Relaxed crystal structures

Mg3Co3(AsO4)4 (P-1), relaxed in r2SCAN+U:
{"group": "P-1", "cell": {"a": 5.828, "b": 9.677, "c": 10.305, "alpha": 90.06, "beta": 86.65, "gamma": 90.02}, "sites": [["Co", "2i", 0.8531, 0.1222, 0.9431], ["Co", "2i", 0.8543, 0.3769, 0.4434], ["Co", "2i", 0.1463, 0.1386, 0.2169], ["Mg", "2i", 0.1428, 0.362, 0.7179], ["Mg", "2i", 0.3826, 0.1371, 0.4663], ["Mg", "2i", 0.3837, 0.363, 0.9665], ["As", "2i", 0.8658, 0.1559, 0.6201], ["As", "2i", 0.8659, 0.3447, 0.1197], ["As", "2i", 0.3716, 0.0548, 0.7946], ["As", "2i", 0.3727, 0.4469, 0.2954], ["O", "2i", 0.8639, -0.0174, 0.6183], ["O", "2i", 0.8776, 0.2234, 0.7712], ["O", "2i", 0.1015, 0.2413, 0.5504], ["O", "2i", 0.6579, 0.2277, 0.5346], ["O", "2i", 0.3578, 0.2287, 0.8102], ["O", "2i", 0.3859, 0.0093, 0.6364], ["O", "2i", 0.1266, -0.0128, 0.875], ["O", "2i", 0.6063, -0.0072, 0.8665], ["O", "2i", 0.8632, 0.5176, 0.1202], ["O", "2i", 0.881, 0.2774, 0.2709], ["O", "2i", 0.1006, 0.2597, 0.0483], ["O", "2i", 0.6572, 0.2725, 0.0353], ["O", "2i", 0.3627, 0.2728, 0.3122], ["O", "2i", 0.3854, 0.4908, 0.1367], ["O", "2i", 0.1251, 0.5145, 0.3735], ["O", "2i", 0.6085, 0.5087, 0.3657]]}

Zn2CoTeO6 (R3), relaxed in r2SCAN+U:
{"group": "R3", "cell": {"a": 5.204, "c": 13.789}, "sites": [["Te", "3a", 0, 0, 0.16], ["Zn", "3a", 0, 0, 0.3736], ["Zn", "3a", 0, 0, 0.641], ["Co", "3a", 0, 0, 0.8581], ["O", "9b", 0.2886, -0.0071, 0.2484], ["O", "9b", 0.3331, 0.3025, 0.0885]]}
